Relaxed structures from a DFT study of these cases:
- an inhibitor layer of trimethoxy(propyl)silane (bound by Si(nPr)(OMe)3 → SiC6H15O3* + ½ H2) on bare Cu(111)
- a full inhibitor layer of trimethoxy(propyl)silane (bound by Si(nPr)(OMe)3 → SiC6H15O3* + ½ H2) on bare Cu(111)

They can include metastable forms and reference structures, such as a clean host or a free molecule. Learned potentials proposed many of the starting structures, and made any amorphous part.

A slab (C12Cu108H30O6Si2), relaxed in r2SCAN+rVV10 with the first 54 atoms held:
158
Lattice="13.0813 0 0 -6.5407 11.3288 0 0 0 27.5" pbc="T T F"
Cu 2.907 0 6
Cu 7.267 0 6
Cu 11.628 0 6
Cu 0.727 1.259 6
Cu 5.087 1.259 6
Cu 9.448 1.259 6
Cu -1.454 2.518 6
Cu 2.907 2.518 6
Cu 7.267 2.518 6
Cu 0.727 3.776 6
Cu 5.087 3.776 6
Cu 9.448 3.776 6
Cu -1.454 5.035 6
Cu 2.907 5.035 6
Cu 7.267 5.035 6
Cu -3.634 6.294 6
Cu 0.727 6.294 6
Cu 5.087 6.294 6
Cu -1.454 7.553 6
Cu 2.907 7.553 6
Cu 7.267 7.553 6
Cu -3.634 8.811 6
Cu 0.727 8.811 6
Cu 5.087 8.811 6
Cu -5.814 10.07 6
Cu -1.453 10.07 6
Cu 2.907 10.07 6
Cu 1.454 0 8.055
Cu 5.814 0 8.055
Cu 10.174 0 8.055
Cu -0.727 1.259 8.055
Cu 3.634 1.259 8.055
Cu 7.994 1.259 8.055
Cu 1.454 2.518 8.055
Cu 5.814 2.518 8.055
Cu 10.174 2.518 8.055
Cu -0.727 3.776 8.055
Cu 3.634 3.776 8.055
Cu 7.994 3.776 8.055
Cu -2.907 5.035 8.055
Cu 1.454 5.035 8.055
Cu 5.814 5.035 8.055
Cu -0.727 6.294 8.055
Cu 3.634 6.294 8.055
Cu 7.994 6.294 8.055
Cu -2.907 7.553 8.055
Cu 1.454 7.553 8.055
Cu 5.814 7.553 8.055
Cu -5.087 8.811 8.055
Cu -0.727 8.811 8.055
Cu 3.634 8.811 8.055
Cu -2.907 10.07 8.055
Cu 1.454 10.07 8.055
Cu 5.814 10.07 8.055
Cu 6.535 1.249 10.089
Cu 10.892 1.245 10.077
Cu 2.186 1.271 10.121
Cu -0.003 2.516 10.101
Cu 4.339 2.504 10.103
Cu 8.715 2.503 10.089
Cu 6.524 3.757 10.089
Cu 10.888 3.763 10.082
Cu 0.003 5.004 10.103
Cu 4.338 5.011 10.108
Cu 8.712 5.021 10.085
Cu -2.19 6.288 10.084
Cu 2.18 6.27 10.102
Cu 6.55 6.292 10.107
Cu -0.013 7.548 10.077
Cu 4.358 7.538 10.073
Cu -2.212 8.798 10.115
Cu 2.171 8.805 10.077
Cu 6.55 8.796 10.145
Cu -4.372 10.037 10.142
Cu -0.011 10.059 10.086
Cu 4.353 10.057 10.08
Cu -2.191 11.314 10.084
Cu 2.172 11.317 10.093
Cu 6.546 11.301 10.103
Cu 2.178 3.755 10.182
Cu 8.712 7.558 10.155
Cu 5.118 1.226 12.098
Cu 9.428 1.239 12.137
Cu 0.706 1.255 12.088
Cu 7.271 2.488 12.132
Cu 11.584 2.488 12.105
Cu 9.434 3.742 12.135
Cu 5.103 3.76 12.123
Cu -1.476 5.004 12.102
Cu 7.262 4.983 12.115
Cu 9.44 6.229 12.103
Cu 0.699 6.291 12.083
Cu 5.071 6.282 12.088
Cu -1.437 7.516 12.105
Cu 2.896 7.578 12.09
Cu 0.722 8.803 12.115
Cu 5.042 8.8 12.102
Cu -1.437 10.055 12.111
Cu 2.889 10.063 12.137
Cu -3.63 11.315 12.084
Cu 0.727 11.307 12.137
Cu 5.044 11.322 12.096
Cu 0.681 3.754 12.21
Cu 2.898 5.077 12.208
Cu 7.24 7.502 12.222
Cu 7.241 10.082 12.207
Cu 2.948 2.51 12.301
Cu -3.602 8.777 12.32
H 4.115 0.47 14.211
C 3.506 2.55 14.276
H -1.544 7.489 14.283
C -3.335 8.722 14.345
H 4.506 3.005 14.38
O -5.786 10.153 14.426
O 0.774 3.415 14.533
O 2.783 5.245 14.497
O 7.236 7.433 14.497
H 1.125 6.511 14.591
H -2.829 9.668 14.582
H 5.291 10.657 14.579
H 5.827 5.961 14.703
H -3.001 6.594 14.652
H 2.711 7.28 14.762
H 2.526 0.71 14.888
C 3.538 1.135 14.876
H -1.209 3.091 14.928
C -2.489 7.545 14.856
H -0.09 0.595 15.039
Si 2.329 3.724 15.003
H -0.707 4.786 15.039
C 2.124 6.399 15.031
H 5.228 7.6 15.036
Si -5.027 8.783 14.997
C 6.238 10.853 15.092
C 6.077 6.919 15.165
C -0.41 3.756 15.262
H 2.035 6.323 16.117
H 6.159 10.534 16.132
H 6.288 6.784 16.226
C 4.175 1.042 16.261
H 5.169 1.497 16.252
H -0.241 3.641 16.334
C -2.117 7.619 16.336
O 2.213 3.795 16.646
H -1.429 6.813 16.608
H -1.624 8.569 16.561
O 7.809 8.778 16.625
H -2.247 11.327 16.564
H 3.571 1.547 17.017
H 4.268 3.869 17.035
H -3.001 7.533 16.97
H -4.73 10.766 17.002
C 3.312 4.208 17.446
H 3.34 5.298 17.534
C -4.756 9.783 17.485
H -3.742 9.532 17.805
H 3.192 3.78 18.442
H -5.399 9.844 18.364
